Relaxed structures from a DFT study of N on Zr's site in free-standing monolayer ZrNCl (β)

They can include metastable forms and reference structures, such as a clean host or a free molecule. Learned potentials proposed many of the starting structures, and made any amorphous part.

A slab (Cl54N55Zr53, charge +2, net moment 1 μB), relaxed in r2SCAN+rVV10:
162
Lattice="16.2167 9.3627 0 -16.2167 9.3627 0 0 0 22" pbc="T T F"
Cl 0 2.266 7.673
Cl -1.904 17.619 7.725
Cl 1.904 17.621 7.725
Cl -3.605 2.107 7.839
Cl 3.605 2.107 7.84
Cl -8.987 5.2 7.904
Cl -5.37 5.164 7.934
Cl 5.371 5.164 7.934
Cl 8.988 5.201 7.905
Cl -7.249 8.314 7.912
Cl -3.621 8.3 7.896
Cl 0 8.312 7.884
Cl 3.621 8.3 7.896
Cl 7.249 8.314 7.912
Cl -10.891 8.373 7.949
Cl 10.891 8.373 7.949
Cl -9.088 11.43 7.937
Cl -5.449 11.438 7.893
Cl 5.449 11.438 7.893
Cl 9.089 11.43 7.937
Cl -1.817 11.455 7.875
Cl 1.816 11.455 7.874
Cl -3.616 14.581 7.892
Cl 0 14.579 7.857
Cl 3.616 14.58 7.891
Cl -1.796 5.14 7.952
Cl 1.796 5.14 7.952
Zr -1.734 1.031 9.347
Zr 1.733 1.031 9.349
Zr 0 16.696 9.571
N -0.001 0.05 9.727
Zr -7.173 4.145 9.705
Zr -3.56 4.144 9.746
Zr 3.56 4.144 9.746
Zr 7.173 4.145 9.705
Zr 0 4.163 9.723
Zr -9.016 7.272 9.699
Zr -5.411 7.276 9.695
Zr -1.808 7.308 9.682
Zr 1.808 7.308 9.682
Zr 5.411 7.276 9.695
Zr 9.016 7.272 9.699
Zr -7.249 10.395 9.695
Zr -3.627 10.412 9.669
Zr 0 10.424 9.658
Zr 3.627 10.412 9.668
Zr 7.249 10.395 9.695
Zr -5.429 13.516 9.673
Zr -1.808 13.53 9.662
Zr 1.808 13.529 9.661
Zr 5.429 13.516 9.672
Zr -3.581 16.645 9.682
Zr 3.581 16.645 9.681
Zr -10.89 10.388 9.754
Zr 10.89 10.388 9.754
N 0 6.259 10.143
N -5.434 9.361 10.143
N -1.811 9.389 10.123
N 1.811 9.389 10.122
N 5.434 9.361 10.143
N -7.247 12.476 10.149
N -3.62 12.495 10.124
N 0 12.505 10.115
N 3.62 12.494 10.123
N 7.247 12.476 10.149
N -5.396 15.604 10.138
N -1.786 15.632 10.116
N 1.787 15.632 10.114
N 5.396 15.603 10.137
N -5.338 3.092 10.199
N 5.338 3.092 10.199
N -7.205 6.223 10.16
N -3.596 6.226 10.166
N 3.596 6.226 10.165
N 7.205 6.223 10.16
N -12.849 9.431 10.246
N -9.075 9.364 10.172
N 9.075 9.364 10.172
N 12.849 9.431 10.247
N -1.751 2.979 10.254
N 1.751 2.98 10.254
N -0.002 16.547 11.747
N -12.578 7.266 11.831
N -1.808 7.334 11.842
N 1.808 7.334 11.842
N 12.578 7.266 11.833
N -3.626 10.416 11.834
N 0 10.431 11.825
N 3.626 10.416 11.834
N -5.442 13.506 11.837
N -1.815 13.534 11.823
N 1.814 13.534 11.822
N 5.441 13.506 11.836
N -7.151 4.132 11.869
N 7.151 4.132 11.869
N -3.539 4.178 11.908
N 3.539 4.178 11.908
N 0 4.27 11.869
N -9.001 7.263 11.86
N -5.408 7.286 11.86
N 5.408 7.286 11.86
N 9.001 7.262 11.86
N -10.902 10.34 11.898
N 10.902 10.341 11.899
N -7.246 10.39 11.859
N 7.246 10.39 11.859
N 0 0.841 12.145
N -1.166 0.895 12.079
N 1.165 0.896 12.078
Zr -5.363 3.098 12.345
Zr 5.362 3.097 12.345
Zr -7.193 6.227 12.324
Zr 7.193 6.226 12.325
Zr -3.603 6.291 12.328
Zr 3.603 6.291 12.328
Zr 0 6.361 12.315
Zr -9.036 9.338 12.329
Zr 9.036 9.338 12.329
Zr -5.424 9.374 12.31
Zr -1.811 9.414 12.294
Zr 1.811 9.414 12.294
Zr 5.424 9.374 12.31
Zr -7.239 12.467 12.315
Zr -3.619 12.49 12.294
Zr 0 12.507 12.286
Zr 3.618 12.491 12.293
Zr 7.239 12.467 12.315
Zr -5.433 15.565 12.311
Zr -1.811 15.605 12.319
Zr 1.809 15.604 12.315
Zr 5.433 15.565 12.311
Zr -1.741 3.269 12.425
Zr 1.741 3.269 12.425
Zr -12.665 9.244 12.368
Zr 12.664 9.244 12.369
Cl -3.405 1.993 14.05
Cl 3.405 1.992 14.05
Cl -5.37 5.184 14.117
Cl 5.369 5.184 14.117
Cl -1.813 5.328 14.123
Cl 1.813 5.328 14.123
Cl -10.833 8.283 14.111
Cl -7.218 8.311 14.108
Cl 7.217 8.311 14.108
Cl 10.832 8.283 14.112
Cl -3.611 8.358 14.098
Cl 0 8.385 14.096
Cl 3.61 8.358 14.098
Cl -9.077 11.416 14.113
Cl -5.432 11.441 14.093
Cl 5.431 11.441 14.093
Cl 9.076 11.417 14.113
Cl -1.809 11.467 14.08
Cl 1.809 11.467 14.079
Cl -7.235 14.539 14.104
Cl -3.638 14.535 14.086
Cl 3.637 14.536 14.085
Cl 7.234 14.539 14.103
Cl 0 14.555 14.088
Cl -1.879 17.555 14.089
Cl 1.876 17.554 14.086
Cl 0 2.59 14.327

A slab (Cl54N55Zr53, charge +2, net moment 1 μB), relaxed in r2SCAN+rVV10:
162
Lattice="16.2167 9.3627 0 -16.2167 9.3627 0 0 0 22" pbc="T T F"
Cl -0.002 2.096 7.776
Cl 3.611 2.095 7.85
Cl -3.614 2.093 7.853
Cl -9 5.201 7.914
Cl -5.394 5.186 7.926
Cl -1.803 5.19 7.907
Cl 1.8 5.188 7.907
Cl 5.392 5.187 7.926
Cl 9 5.202 7.915
Cl -7.239 8.319 7.92
Cl -3.623 8.321 7.907
Cl -0.001 8.342 7.894
Cl 3.621 8.321 7.907
Cl 7.238 8.319 7.92
Cl -10.884 8.354 7.934
Cl 10.885 8.355 7.937
Cl -9.055 11.434 7.931
Cl -5.436 11.442 7.909
Cl 5.435 11.441 7.909
Cl 9.054 11.433 7.932
Cl -1.815 11.454 7.898
Cl 1.813 11.454 7.897
Cl -3.599 14.584 7.905
Cl -0.002 14.561 7.89
Cl 3.599 14.582 7.902
Cl -1.751 17.692 7.856
Cl 1.749 17.691 7.852
Zr -1.836 1.103 9.489
Zr 1.837 1.102 9.484
Zr -7.189 4.152 9.712
Zr -3.592 4.18 9.724
Zr -0.001 4.217 9.667
Zr 3.589 4.18 9.724
Zr 7.187 4.153 9.712
Zr -9.01 7.274 9.706
Zr -5.415 7.284 9.708
Zr -1.812 7.319 9.687
Zr 1.81 7.318 9.686
Zr 5.413 7.284 9.707
Zr 9.009 7.274 9.707
Zr -10.84 10.398 9.735
Zr -7.234 10.398 9.709
Zr -3.627 10.407 9.693
Zr -0.001 10.416 9.688
Zr 3.625 10.407 9.693
Zr 7.233 10.398 9.709
Zr 10.84 10.398 9.737
Zr -5.428 13.514 9.694
Zr -1.815 13.5 9.692
Zr 1.813 13.499 9.69
Zr 5.426 13.514 9.693
Zr -3.599 16.632 9.687
Zr 0 16.587 9.656
Zr 3.598 16.631 9.682
N 0.002 0.022 10.133
N -0.001 6.28 10.133
N -1.813 9.39 10.147
N 1.811 9.39 10.147
N -0.001 12.494 10.15
N 3.623 12.487 10.149
N -5.395 15.605 10.149
N -1.797 15.599 10.139
N 1.797 15.598 10.136
N 5.394 15.604 10.147
N -5.367 3.101 10.183
N -1.784 3.091 10.155
N 1.781 3.088 10.156
N 5.364 3.101 10.181
N -7.21 6.231 10.169
N -3.601 6.246 10.166
N 3.599 6.246 10.165
N 7.209 6.231 10.169
N -12.756 9.417 10.199
N -9.052 9.361 10.173
N -5.43 9.362 10.164
N 5.429 9.362 10.164
N 9.051 9.361 10.175
N 12.757 9.419 10.205
N -7.236 12.478 10.165
N -3.624 12.488 10.15
N 7.234 12.478 10.165
N 0.003 0.694 11.35
N -1.183 1.088 11.723
N 1.192 1.083 11.725
N -0.001 4.258 11.821
N -12.589 7.276 11.827
N 12.587 7.276 11.831
N -0.002 16.494 11.779
N -7.164 4.141 11.876
N 7.161 4.141 11.876
N -3.549 4.162 11.888
N 3.547 4.162 11.888
N -9.008 7.268 11.869
N -5.408 7.28 11.875
N -1.807 7.321 11.852
N 1.805 7.321 11.851
N 5.406 7.28 11.874
N 9.006 7.268 11.871
N -10.891 10.353 11.884
N -7.243 10.393 11.875
N -3.626 10.41 11.861
N -0.001 10.419 11.856
N 3.624 10.41 11.861
N 7.24 10.393 11.876
N 10.888 10.354 11.887
N -5.437 13.516 11.86
N -1.819 13.52 11.856
N 1.817 13.519 11.855
N 5.435 13.516 11.858
Zr -5.36 3.104 12.336
Zr 5.357 3.103 12.335
Zr -7.196 6.229 12.337
Zr 7.193 6.229 12.337
Zr -3.597 6.264 12.334
Zr -0.001 6.336 12.317
Zr 3.595 6.264 12.334
Zr -12.686 9.276 12.322
Zr -9.039 9.346 12.338
Zr 9.036 9.346 12.339
Zr 12.681 9.276 12.327
Zr -5.425 9.365 12.333
Zr -1.812 9.397 12.321
Zr 1.81 9.397 12.321
Zr 5.422 9.365 12.332
Zr -7.239 12.471 12.332
Zr -3.623 12.482 12.325
Zr -0.001 12.494 12.323
Zr 3.622 12.482 12.323
Zr 7.236 12.472 12.332
Zr -5.431 15.579 12.326
Zr -1.827 15.594 12.346
Zr 1.825 15.593 12.341
Zr 5.429 15.579 12.324
Zr -1.7 3.205 12.376
Zr 1.7 3.205 12.377
Cl -3.397 1.98 14.023
Cl 3.397 1.979 14.022
Cl -1.783 17.665 13.977
Cl 1.778 17.664 13.971
Cl -5.368 5.177 14.122
Cl 5.365 5.176 14.122
Cl 8.986 5.187 14.119
Cl -1.793 5.276 14.112
Cl 1.791 5.276 14.111
Cl -10.867 8.303 14.103
Cl -7.226 8.312 14.122
Cl -3.609 8.338 14.115
Cl 3.607 8.338 14.115
Cl 7.223 8.311 14.122
Cl 10.863 8.302 14.105
Cl -0.001 8.359 14.113
Cl -9.08 11.421 14.119
Cl -5.433 11.443 14.116
Cl 5.43 11.444 14.116
Cl 9.076 11.421 14.12
Cl -1.813 11.456 14.111
Cl 1.811 11.457 14.11
Cl -3.632 14.563 14.112
Cl 0 14.556 14.121
Cl 3.629 14.564 14.109
Cl 7.227 14.55 14.119
Cl 0 2.435 14.224

A slab (Cl54N55Zr53, net moment 1 μB), relaxed in r2SCAN+rVV10:
162
Lattice="16.2167 9.3627 0 -16.2167 9.3627 0 0 0 22" pbc="T T F"
Cl 3.667 2.117 7.815
Cl -0.007 2.078 7.88
Cl -8.986 5.202 7.931
Cl -5.395 5.213 7.936
Cl -1.784 5.238 7.918
Cl 8.97 5.179 7.939
Cl -7.218 8.331 7.942
Cl -3.609 8.342 7.933
Cl 0.012 8.343 7.931
Cl 3.606 8.309 7.942
Cl 7.194 8.303 7.94
Cl 10.791 8.309 7.925
Cl -5.429 11.442 7.94
Cl 1.817 11.447 7.935
Cl 5.42 11.43 7.933
Cl 9.016 11.436 7.935
Cl -1.805 11.453 7.935
Cl -3.625 14.554 7.925
Cl 3.644 14.561 7.918
Cl 1.795 17.68 7.88
Cl -3.598 2.098 7.956
Cl 1.821 5.164 7.955
Cl 5.381 5.179 7.96
Cl -10.835 8.358 7.955
Cl 14.532 8.39 8.036
Cl -9.041 11.434 7.96
Cl 0.018 14.56 7.956
Zr 1.948 1.125 9.407
Zr -7.186 4.152 9.744
Zr -3.599 4.19 9.745
Zr 0 4.192 9.725
Zr -12.587 7.268 9.725
Zr -8.986 7.268 9.745
Zr -5.398 7.291 9.745
Zr -1.802 7.313 9.731
Zr 1.802 7.31 9.745
Zr 8.998 7.27 9.743
Zr 12.59 7.269 9.738
Zr -3.608 10.417 9.745
Zr 0.002 10.427 9.744
Zr 3.615 10.406 9.745
Zr 7.217 10.393 9.745
Zr -5.422 13.52 9.743
Zr 1.829 13.513 9.745
Zr 5.432 13.509 9.731
Zr -1.894 1.092 9.802
Zr 3.601 4.18 9.783
Zr 7.195 4.154 9.759
Zr 5.406 7.283 9.754
Zr -10.797 10.392 9.783
Zr -7.207 10.404 9.754
Zr 10.8 10.393 9.751
Zr -1.817 13.52 9.751
Zr -0.001 16.539 9.802
N 1.811 3.019 10.217
N -5.388 3.121 10.195
N 5.369 3.1 10.221
N -1.77 3.196 10.163
N -10.784 6.228 10.179
N -7.191 6.238 10.196
N 3.599 6.24 10.21
N 7.19 6.223 10.206
N 10.778 6.223 10.185
N -3.594 6.265 10.192
N 0.002 6.273 10.179
N 9.004 9.347 10.197
N 12.579 9.342 10.165
N -12.698 9.422 10.217
N -9.014 9.36 10.21
N -5.409 9.37 10.201
N -1.8 9.389 10.191
N 1.806 9.38 10.196
N 5.41 9.356 10.201
N -7.233 12.479 10.206
N -3.62 12.487 10.197
N 0.008 12.499 10.195
N 3.629 12.481 10.192
N 7.231 12.472 10.191
N -1.837 15.586 10.165
N 1.883 15.595 10.163
N 0.152 0.088 10.25
N -15.685 9.667 11.485
N 1.552 0.896 11.824
N -1.948 1.151 11.832
N 0.023 16.463 11.832
N 7.172 4.141 11.923
N -7.189 4.156 11.91
N -3.596 4.182 11.907
N 0.046 4.221 11.873
N 3.56 4.169 11.933
N -12.538 7.292 11.873
N -8.986 7.272 11.909
N -5.397 7.288 11.912
N -1.798 7.314 11.898
N 1.805 7.308 11.909
N 5.4 7.282 11.921
N 8.989 7.27 11.909
N 12.579 7.263 11.873
N -10.827 10.362 11.933
N -7.211 10.399 11.921
N -3.607 10.411 11.912
N 0.004 10.422 11.91
N 3.613 10.408 11.912
N 7.213 10.396 11.912
N 10.805 10.397 11.915
N -5.427 13.513 11.909
N -1.81 13.522 11.915
N 1.823 13.521 11.907
N 5.435 13.512 11.897
Zr -5.379 3.107 12.364
Zr -1.794 3.103 12.377
Zr 5.382 3.108 12.383
Zr 1.728 3.2 12.413
Zr -7.182 6.229 12.369
Zr -3.591 6.25 12.367
Zr 7.202 6.236 12.376
Zr 10.811 6.242 12.362
Zr -0.008 6.291 12.357
Zr 3.597 6.267 12.38
Zr -12.582 9.26 12.413
Zr -8.991 9.344 12.379
Zr -5.397 9.367 12.373
Zr -1.8 9.39 12.365
Zr 1.803 9.392 12.369
Zr 5.413 9.369 12.373
Zr 9.022 9.353 12.373
Zr 12.655 9.356 12.383
Zr -7.215 12.482 12.376
Zr -3.606 12.5 12.373
Zr 0.001 12.514 12.364
Zr 3.617 12.491 12.367
Zr 7.232 12.472 12.365
Zr -1.787 15.644 12.383
Zr 1.79 15.621 12.376
Zr 5.444 15.574 12.357
Cl 3.494 2.018 14.103
Cl 0.032 2.258 14.133
Cl -14.247 8.262 14.133
Cl 14.293 8.253 14.122
Cl -3.609 2.106 14.185
Cl -8.989 5.195 14.168
Cl -5.394 5.21 14.17
Cl 1.804 5.239 14.173
Cl 5.373 5.178 14.178
Cl 8.98 5.185 14.171
Cl -1.785 5.254 14.155
Cl -10.778 8.306 14.173
Cl -7.201 8.317 14.177
Cl -3.598 8.333 14.17
Cl 0.004 8.343 14.168
Cl 3.602 8.331 14.177
Cl 7.195 8.313 14.175
Cl 10.771 8.304 14.165
Cl -9.046 11.428 14.178
Cl -5.421 11.437 14.175
Cl -1.802 11.445 14.172
Cl 5.418 11.443 14.17
Cl 9.011 11.442 14.172
Cl 1.815 11.45 14.17
Cl -3.64 14.54 14.165
Cl 0.019 14.548 14.185
Cl 3.658 14.553 14.155

A slab (Cl54N55Zr53, net moment 1 μB), relaxed in r2SCAN+rVV10:
162
Lattice="16.2167 9.3627 0 -16.2167 9.3627 0 0 0 22" pbc="T T F"
Cl 14.396 8.313 7.793
Cl 0.012 2.03 7.889
Cl 3.623 2.093 7.909
Cl -1.805 5.139 7.933
Cl -5.38 5.172 7.934
Cl 1.788 5.238 7.889
Cl 5.392 5.22 7.898
Cl 8.981 5.186 7.892
Cl -10.787 8.294 7.889
Cl -7.18 8.293 7.914
Cl -3.587 8.295 7.926
Cl -0.009 8.341 7.918
Cl 7.189 8.342 7.908
Cl 10.789 8.314 7.889
Cl -14.453 8.36 7.889
Cl 3.591 8.362 7.914
Cl -9.001 11.424 7.898
Cl -5.399 11.418 7.908
Cl 9.015 11.442 7.924
Cl 12.592 11.436 7.87
Cl -1.801 11.451 7.924
Cl 1.788 11.482 7.933
Cl 5.39 11.473 7.926
Cl 7.218 14.549 7.918
Cl -3.623 14.55 7.888
Cl -0.017 14.551 7.87
Cl 3.548 14.594 7.933
Zr 14.382 10.372 9.554
Zr -0.044 16.632 9.553
Zr 0.003 4.155 9.7
Zr 3.608 4.193 9.703
Zr 7.19 4.152 9.703
Zr -12.618 7.289 9.7
Zr -8.995 7.265 9.712
Zr -5.385 7.254 9.732
Zr -1.795 7.279 9.728
Zr 1.793 7.304 9.712
Zr 5.387 7.304 9.712
Zr 8.972 7.272 9.699
Zr 12.563 7.254 9.661
Zr -10.783 10.392 9.703
Zr -7.199 10.377 9.712
Zr -3.6 10.394 9.726
Zr -0.004 10.426 9.73
Zr 3.589 10.436 9.731
Zr 7.201 10.412 9.726
Zr 10.806 10.381 9.726
Zr -5.434 13.498 9.699
Zr -1.824 13.531 9.725
Zr 5.405 13.533 9.728
Zr 9.026 13.51 9.73
Zr 1.897 1.096 9.757
Zr -3.578 4.121 9.754
Zr 1.779 13.567 9.754
N 1.793 3.196 10.125
N 10.768 6.218 10.136
N -12.553 9.319 10.125
N 12.621 9.341 10.134
N -1.817 15.623 10.134
N 0.012 0.007 10.17
N -1.794 2.97 10.199
N 5.4 3.119 10.151
N -10.81 6.244 10.161
N -7.188 6.219 10.176
N -3.582 6.2 10.188
N 0.002 6.243 10.161
N 7.175 6.24 10.155
N 3.59 6.271 10.16
N -8.992 9.338 10.16
N -5.39 9.338 10.177
N -1.794 9.364 10.181
N 1.791 9.392 10.176
N 5.391 9.391 10.177
N 9.002 9.356 10.169
N -7.226 12.458 10.155
N -3.614 12.482 10.169
N -0.007 12.522 10.184
N 3.578 12.525 10.188
N 7.212 12.491 10.181
N 10.84 12.46 10.184
N 1.675 15.688 10.198
N 15.766 9.102 11.478
N 1.998 1.155 11.788
N -0.033 4.173 11.843
N 12.537 7.239 11.821
N 14.677 9.919 11.753
N 3.596 16.612 11.843
N -0.286 17.114 11.753
N -3.523 4.101 11.901
N 3.615 4.188 11.868
N 7.2 4.158 11.868
N -8.991 7.258 11.876
N -5.38 7.254 11.895
N -1.796 7.288 11.889
N 1.789 7.312 11.876
N 5.391 7.303 11.878
N 8.976 7.268 11.862
N -10.783 10.401 11.868
N -7.198 10.381 11.878
N -3.6 10.406 11.891
N -0.008 10.449 11.892
N 3.591 10.441 11.895
N 7.211 10.406 11.891
N 10.841 10.36 11.885
N -5.435 13.503 11.862
N 5.413 13.527 11.889
N 9.044 13.495 11.892
N -1.826 13.572 11.885
N 1.789 13.625 11.9
Zr -1.67 3.026 12.332
Zr 1.815 3.096 12.338
Zr 5.392 3.114 12.321
Zr -10.806 6.244 12.333
Zr -7.188 6.22 12.342
Zr -3.57 6.203 12.35
Zr 0.003 6.247 12.333
Zr 7.176 6.236 12.327
Zr 10.747 6.205 12.319
Zr 3.59 6.253 12.334
Zr -9.007 9.347 12.334
Zr -5.396 9.344 12.343
Zr 9.009 9.348 12.336
Zr 12.644 9.252 12.337
Zr -12.629 9.388 12.338
Zr -1.797 9.376 12.347
Zr 1.792 9.392 12.342
Zr 5.393 9.382 12.343
Zr 10.858 12.445 12.34
Zr -7.229 12.461 12.327
Zr -3.617 12.492 12.336
Zr -0.011 12.545 12.34
Zr 3.586 12.534 12.349
Zr 7.22 12.483 12.347
Zr -1.883 15.687 12.337
Zr 1.784 15.768 12.331
Cl 0.03 2.167 14.075
Cl -8.99 5.189 14.141
Cl -5.361 5.152 14.142
Cl -1.777 5.176 14.126
Cl 1.798 5.238 14.124
Cl 5.402 5.214 14.132
Cl 8.985 5.188 14.129
Cl -14.326 8.306 14.075
Cl -10.783 8.302 14.124
Cl -7.191 8.3 14.14
Cl -3.589 8.316 14.145
Cl -0.002 8.348 14.141
Cl 3.592 8.349 14.14
Cl 7.198 8.322 14.134
Cl 10.762 8.281 14.114
Cl 12.76 11.32 14.051
Cl -9.001 11.435 14.132
Cl -5.412 11.437 14.134
Cl 9.048 11.42 14.142
Cl -1.804 11.49 14.141
Cl 1.781 11.508 14.142
Cl 5.406 11.46 14.145
Cl -3.665 14.543 14.114
Cl 3.593 14.6 14.126
Cl -0.034 14.754 14.051
Cl 3.643 2.104 14.15
Cl 14.132 8.159 14.207

A slab (Cl54N55Zr53, net moment 1 μB), relaxed in r2SCAN+rVV10:
162
Lattice="16.2167 9.3627 0 -16.2167 9.3627 0 0 0 22" pbc="T T F"
Cl 0 2.255 7.676
Cl -14.279 8.284 7.73
Cl 14.277 8.283 7.731
Cl -3.604 2.11 7.849
Cl 3.604 2.111 7.849
Cl -8.978 5.2 7.907
Cl -5.383 5.178 7.929
Cl -1.803 5.181 7.922
Cl 1.803 5.181 7.922
Cl 5.383 5.179 7.929
Cl 8.977 5.2 7.907
Cl -7.249 8.318 7.918
Cl -3.631 8.309 7.896
Cl 0 8.328 7.877
Cl 3.63 8.31 7.896
Cl 7.249 8.318 7.919
Cl -10.858 8.374 7.943
Cl 10.858 8.374 7.943
Cl -9.077 11.433 7.937
Cl -5.46 11.43 7.897
Cl -1.828 11.445 7.868
Cl 1.827 11.445 7.868
Cl 5.46 11.43 7.897
Cl 9.077 11.433 7.938
Cl -3.661 14.554 7.87
Cl -0.001 14.566 7.87
Cl 3.66 14.554 7.87
Zr -1.705 1.021 9.405
Zr 1.705 1.021 9.405
N 0 0.006 9.719
Zr -7.172 4.146 9.722
Zr -3.557 4.143 9.742
Zr 3.557 4.143 9.741
Zr 7.172 4.146 9.722
Zr 0 4.173 9.7
Zr -12.631 7.296 9.683
Zr -9.021 7.278 9.719
Zr -5.413 7.276 9.714
Zr -1.809 7.311 9.69
Zr 1.809 7.311 9.69
Zr 5.413 7.276 9.714
Zr 9.02 7.278 9.72
Zr 12.63 7.296 9.684
Zr -7.258 10.397 9.718
Zr -3.635 10.413 9.686
Zr 0 10.429 9.669
Zr 3.634 10.413 9.686
Zr 7.258 10.397 9.718
Zr -5.433 13.522 9.689
Zr -1.823 13.531 9.665
Zr 1.822 13.531 9.665
Zr 5.432 13.522 9.689
Zr -0.001 16.629 9.676
Zr -10.908 10.392 9.769
Zr 10.908 10.391 9.77
N 0 6.274 10.138
N -1.816 9.392 10.127
N 1.815 9.392 10.127
N -3.632 12.488 10.13
N 0 12.499 10.108
N 3.631 12.488 10.129
N -5.407 15.602 10.147
N -1.862 15.605 10.085
N 1.86 15.605 10.084
N 5.406 15.602 10.146
N -1.75 3.026 10.201
N 1.75 3.027 10.2
N -5.346 3.098 10.194
N 5.345 3.098 10.193
N -7.208 6.228 10.171
N -3.597 6.232 10.165
N 3.596 6.232 10.165
N 7.207 6.228 10.171
N -12.843 9.442 10.232
N -9.081 9.37 10.186
N -5.441 9.36 10.157
N 5.44 9.36 10.157
N 9.081 9.37 10.186
N 12.844 9.441 10.233
N -7.249 12.477 10.161
N 7.248 12.477 10.161
N -0.001 16.485 11.743
N -12.583 7.297 11.836
N -1.808 7.332 11.849
N 1.808 7.332 11.849
N 12.582 7.297 11.837
N -3.63 10.414 11.849
N 0 10.424 11.832
N 3.629 10.414 11.849
N -1.813 13.521 11.825
N 1.812 13.521 11.825
N -7.152 4.137 11.883
N 7.152 4.137 11.883
N -3.535 4.162 11.897
N 3.535 4.162 11.896
N 0 4.267 11.853
N -9.005 7.271 11.879
N -5.405 7.282 11.876
N 5.405 7.282 11.876
N 9.004 7.271 11.879
N -10.927 10.352 11.907
N -7.252 10.392 11.879
N 7.252 10.392 11.879
N 10.927 10.351 11.907
N -5.441 13.513 11.852
N 5.44 13.514 11.852
N -1.167 0.974 12.051
N 1.17 0.973 12.051
N 0.001 0.58 12.201
Zr -5.344 3.093 12.345
Zr 5.343 3.093 12.344
Zr -7.198 6.229 12.334
Zr 7.197 6.229 12.334
Zr -3.594 6.268 12.326
Zr 0 6.344 12.313
Zr 3.593 6.268 12.326
Zr -9.065 9.347 12.339
Zr 9.064 9.347 12.339
Zr -5.428 9.371 12.321
Zr -1.812 9.411 12.297
Zr 1.811 9.411 12.297
Zr 5.428 9.372 12.321
Zr -7.239 12.474 12.324
Zr -3.614 12.501 12.3
Zr 0 12.514 12.275
Zr 3.613 12.501 12.3
Zr 7.238 12.475 12.324
Zr -5.407 15.589 12.317
Zr -1.752 15.625 12.298
Zr 1.751 15.626 12.297
Zr 5.405 15.59 12.317
Zr -1.705 3.204 12.385
Zr 1.705 3.203 12.384
Zr -12.764 9.269 12.364
Zr 12.762 9.269 12.365
Cl -3.417 2.019 14.074
Cl 3.418 2.02 14.074
Cl -5.364 5.185 14.133
Cl 5.363 5.185 14.133
Cl -1.808 5.317 14.121
Cl 1.808 5.316 14.12
Cl -10.834 8.3 14.125
Cl -7.217 8.313 14.129
Cl 7.217 8.313 14.13
Cl 10.833 8.299 14.126
Cl -3.608 8.351 14.114
Cl 0 8.378 14.109
Cl 3.608 8.351 14.114
Cl -9.08 11.424 14.132
Cl -5.433 11.44 14.115
Cl 5.432 11.44 14.115
Cl 9.079 11.424 14.132
Cl -1.81 11.457 14.096
Cl 1.809 11.457 14.096
Cl -7.233 14.545 14.124
Cl -3.638 14.53 14.095
Cl 0 14.532 14.105
Cl 3.637 14.531 14.094
Cl 7.232 14.545 14.124
Cl -1.916 17.539 14.14
Cl 1.916 17.539 14.14
Cl 0.001 2.582 14.324
